Relaxed structures: I-42d AgGaTe2(110) on Imma BaPbO3(121)

2 cells of AgGaTe2(110) on 2 of BaPbO3(121), with [1-10] along [10-1]; the film is strained by +0.2% and −4.0% in the plane and +1.5% along its normal. The learned potential PET-MAD placed the film on the substrate, for up to three pairs of terminations. DFT then relaxed up to 6 Å on each side of the interface, with the rest of the substrate held and the rest of the film rigid, and the same atoms of each slab alone.

The interface (20 Ag, 32 Ba, 20 Ga, 96 O, 32 Pb and 40 Te atoms), relaxed in r2SCAN+rVV10:
240
Lattice="-0.0824 8.5829 0 -12.0848 0 0 0 0 60.48" pbc="T T F"
O -7.097 4.106 7.157
O -1.054 4.106 7.157
O -10.835 8.463 7.183
O -4.792 8.463 7.183
Ba -11.978 1.928 8.237
Ba -5.935 1.928 8.237
Ba -11.943 6.202 8.19
Ba -5.9 6.202 8.19
Pb -8.767 4.101 8.332
Pb -2.724 4.101 8.332
O -9.193 6.211 8.268
O -3.151 6.211 8.268
Pb -9.149 8.374 8.334
Pb -3.107 8.374 8.334
O -8.705 1.92 8.491
O -2.662 1.92 8.491
O -10.642 4.022 9.387
O -4.6 4.022 9.387
O -7.278 8.169 9.402
O -1.236 8.169 9.402
O -7.657 4.341 10.143
O -1.614 4.341 10.143
O -10.229 8.425 10.178
O -4.187 8.425 10.178
O -6.113 1.967 11.028
O -0.071 1.967 11.028
Ba -8.905 1.961 11.311
Ba -2.863 1.961 11.311
Pb -11.944 4.105 11.294
Pb -5.902 4.105 11.294
Ba -8.979 6.284 11.336
Ba -2.936 6.284 11.336
Pb -12.028 8.414 11.291
Pb -5.985 8.414 11.291
O -11.779 6.261 11.434
O -5.736 6.261 11.434
O -10.262 3.846 12.614
O -4.219 3.846 12.614
O -7.706 8.423 12.594
O -1.664 8.423 12.594
O -10.632 0.129 13.016
O -4.589 0.129 13.016
O -7.227 4.135 13.036
O -1.185 4.135 13.036
O -9.21 6.291 14.105
O -3.167 6.291 14.105
Ba -11.984 2.021 14.339
Ba -5.942 2.021 14.339
Pb -8.97 4.148 14.325
Pb -2.928 4.148 14.325
Ba -11.998 6.274 14.312
Ba -5.956 6.274 14.312
Pb -9.011 8.439 14.325
Pb -2.969 8.439 14.325
O -8.731 2.004 14.546
O -2.688 2.004 14.546
O -10.713 4.16 15.615
O -4.671 4.16 15.615
O -7.309 8.166 15.635
O -1.266 8.166 15.635
O -7.678 4.449 16.037
O -1.636 4.449 16.037
O -10.317 8.456 16.057
O -4.274 8.456 16.057
O -6.174 2.029 17.125
O -0.132 2.029 17.125
Ba -8.963 2.011 17.333
Ba -2.92 2.011 17.333
Pb -12.018 4.176 17.346
Pb -5.976 4.176 17.346
Pb -12.059 8.468 17.346
Pb -6.017 8.468 17.346
Ba -9.031 6.341 17.36
Ba -2.989 6.341 17.36
O -11.82 6.324 17.567
O -5.778 6.324 17.567
O -7.76 8.48 18.636
O -1.718 8.48 18.636
O -10.316 3.903 18.656
O -4.273 3.903 18.656
O -10.685 0.187 19.058
O -4.643 0.187 19.058
O -7.281 4.193 19.078
O -1.239 4.193 19.078
O -9.264 6.349 20.146
O -3.221 6.349 20.146
Ba -12.038 2.079 20.381
Ba -5.996 2.079 20.381
Pb -9.024 4.205 20.367
Pb -2.982 4.205 20.367
Ba -12.052 6.332 20.354
Ba -6.01 6.332 20.354
Pb -9.065 8.497 20.367
Pb -3.023 8.497 20.367
O -8.785 2.062 20.588
O -2.742 2.062 20.588
O -10.767 4.217 21.657
O -4.724 4.217 21.657
O -7.363 8.224 21.677
O -1.32 8.224 21.677
O -7.732 4.507 22.079
O -1.69 4.507 22.079
O -10.37 8.513 22.098
O -4.328 8.513 22.098
O -6.228 2.086 23.167
O -0.185 2.086 23.167
Ba -9.017 2.069 23.375
Ba -2.974 2.069 23.375
Pb -12.072 4.234 23.388
Pb -6.03 4.234 23.388
Ba -9.085 6.399 23.402
Ba -3.043 6.399 23.402
Pb -12.113 8.525 23.388
Pb -6.071 8.525 23.388
O -11.874 6.382 23.609
O -5.832 6.382 23.609
O -10.369 3.961 24.698
O -4.327 3.961 24.698
O -7.814 8.538 24.678
O -1.771 8.538 24.678
O -10.739 0.244 25.1
O -4.697 0.244 25.1
O -7.335 4.25 25.119
O -1.293 4.25 25.119
O -9.354 6.397 26.168
Ba -12.065 2.134 26.328
Ba -6.088 2.103 26.345
Ba -12.109 6.441 26.339
O -3.359 6.379 26.268
Pb -9.066 4.282 26.398
Pb -3.029 4.253 26.391
Ba -6.101 6.399 26.353
Pb -9.131 8.545 26.419
Pb -3.076 8.561 26.401
O -2.726 2.138 26.627
O -8.972 2.135 26.666
O -7.509 8.154 27.788
O -4.616 4.123 27.894
O -10.686 4.421 27.878
O -1.491 8.18 27.859
O -4.381 0.077 28.055
O -7.755 4.692 28.085
O -1.711 4.757 28.115
O -10.49 8.481 28.137
O -6.78 2.167 28.945
O -0.33 2.195 29.004
Ba -3.286 6.521 29.266
Ba -3.027 2.083 29.357
Ba -9.337 2.186 29.379
Pb -6.116 4.09 29.406
Pb -0.094 4.234 29.352
Ba -9.106 6.511 29.362
Pb -6.121 0.087 29.486
Pb -0.134 8.572 29.546
O -5.915 6.092 29.946
O -11.801 6.228 30.24
O -8.543 0.151 30.843
O -2.812 8.506 30.936
O -4.999 2.976 30.977
O -11.11 3.826 31.223
Ga -11.876 5.399 31.951
Te -2.267 4.613 32.067
Ag -6.19 6.416 32.247
Te -7.959 4.257 32.343
Ga -6.042 2.458 32.359
Te -7.499 0.202 32.485
Ag -0.604 2.416 32.513
Te -1.735 8.515 32.542
Te -10.883 6.443 34.161
Ag -9.275 0.148 34.535
Ga -3.315 0.158 34.555
Te -10.927 2.303 34.649
Ga -9.339 4.39 34.563
Te -4.805 6.527 34.647
Te -4.814 2.26 34.654
Ag -3.041 4.361 34.666
Ag -0.084 6.544 36.646
Te -1.78 0.065 36.713
Te -7.892 4.424 36.732
Ga -0.259 2.163 36.847
Ga -6.307 6.494 36.794
Ag -6.361 2.182 36.916
Te -7.963 8.521 36.896
Te -1.698 4.324 37.004
Te -10.862 2.128 39
Te -4.86 6.419 39
Ga -9.295 0.049 39.09
Ag -3.199 0.063 39.091
Ga -3.293 4.34 39.09
Ag -9.282 4.354 39.091
Te -4.834 2.248 39.182
Te -10.918 6.54 39.182
Te -7.828 0.099 41.269
Te -1.827 4.391 41.269
Ga -6.297 2.198 41.364
Ag -0.194 2.202 41.353
Te -7.869 4.275 41.447
Ag -6.278 6.493 41.353
Ga -0.296 6.49 41.364
Te -1.868 8.567 41.447
Te -4.819 2.128 43.535
Te -10.903 6.419 43.535
Ga -3.252 0.049 43.625
Ag -9.241 0.063 43.626
Ga -9.336 4.34 43.625
Ag -3.24 4.354 43.626
Te -10.877 2.248 43.717
Te -4.875 6.54 43.717
Te -1.786 0.099 45.804
Te -7.869 4.391 45.804
Ag -6.237 2.202 45.888
Ga -0.254 2.198 45.899
Ga -6.338 6.49 45.899
Ag -0.235 6.493 45.888
Te -1.827 4.275 45.982
Te -7.91 8.567 45.982
Te -10.862 2.128 48.07
Te -4.86 6.419 48.07
Ga -9.295 0.049 48.16
Ag -3.199 0.063 48.162
Ga -3.293 4.34 48.16
Ag -9.282 4.354 48.162
Te -4.834 2.248 48.252
Te -10.918 6.54 48.252
Te -7.713 0.017 50.246
Te -1.712 4.308 50.246
Ga -6.373 2.249 50.405
Ga -0.372 6.54 50.405
Te -1.736 0.137 50.494
Te -7.819 4.428 50.494
Ag -11.865 2.244 50.703
Ag -5.864 6.535 50.703
Ag -9.762 0.239 51.984
Ag -3.761 4.531 51.984
Ga -9.88 4.206 52.069
Ga -3.878 8.497 52.069
Te -5.028 2.125 52.632
Te -11.112 6.417 52.632
Te -10.908 2.286 53.3
Te -4.906 6.577 53.3

The strained slab of I-42d AgGaTe2(110) alone (20 Ag, 20 Ga and 40 Te atoms), relaxed in r2SCAN+rVV10:
80
Lattice="-0.0824 8.5829 0 -12.0848 0 0 0 0 35.84" pbc="T T F"
Te -7.854 0.124 7.112
Te -1.855 4.416 7.113
Te -8.102 4.256 7.778
Te -2.101 8.548 7.778
Ga -6.871 2.047 8.361
Ag -0.795 2.35 8.448
Ga -0.871 6.339 8.362
Ag -6.878 6.64 8.446
Ag -8.888 0.084 9.658
Ag -2.887 4.374 9.659
Te -4.828 2.283 9.945
Te -10.912 6.575 9.944
Ga -3.379 0.097 10.001
Ga -9.462 4.388 10.001
Te -10.812 2.155 10.16
Te -4.811 6.446 10.16
Te -1.86 0.093 12.167
Te -7.944 4.385 12.167
Ga -0.273 2.149 12.281
Ag -6.301 2.191 12.283
Te -1.864 4.229 12.298
Ga -6.357 6.441 12.281
Ag -0.299 6.482 12.283
Te -7.948 8.521 12.298
Te -10.888 2.112 14.443
Te -4.886 6.404 14.443
Ga -9.321 0.033 14.533
Ag -3.225 0.048 14.534
Ag -9.308 4.339 14.534
Ga -3.319 4.325 14.533
Te -4.86 2.233 14.625
Te -10.944 6.525 14.625
Te -7.854 0.084 16.712
Te -1.853 4.376 16.712
Ga -6.323 2.183 16.807
Ag -0.22 2.186 16.796
Ag -6.304 6.478 16.796
Ga -0.322 6.475 16.807
Te -7.895 4.26 16.89
Te -1.894 8.552 16.89
Te -4.845 2.112 18.978
Te -10.929 6.404 18.978
Ag -9.267 0.048 19.07
Ga -3.278 0.033 19.068
Ga -9.362 4.325 19.068
Ag -3.266 4.339 19.07
Te -10.903 2.233 19.16
Te -4.902 6.525 19.16
Te -1.812 0.084 21.247
Te -7.895 4.376 21.247
Ag -6.263 2.186 21.331
Ga -0.28 2.183 21.342
Ga -6.364 6.475 21.342
Ag -0.261 6.478 21.331
Te -1.853 4.26 21.425
Te -7.936 8.552 21.425
Te -10.888 2.112 23.513
Te -4.886 6.404 23.513
Ga -9.321 0.033 23.603
Ag -3.225 0.048 23.605
Ag -9.308 4.339 23.605
Ga -3.319 4.325 23.603
Te -4.86 2.233 23.695
Te -10.944 6.525 23.695
Te -7.739 0.002 25.689
Te -1.738 4.293 25.689
Ga -6.399 2.234 25.848
Ga -0.398 6.525 25.848
Te -1.762 0.122 25.937
Te -7.845 4.413 25.937
Ag -11.891 2.229 26.146
Ag -5.89 6.52 26.146
Ag -9.788 0.224 27.427
Ag -3.787 4.516 27.427
Ga -9.906 4.19 27.512
Ga -3.904 8.482 27.512
Te -5.054 2.11 28.075
Te -11.138 6.402 28.075
Te -10.934 2.271 28.743
Te -4.932 6.562 28.743
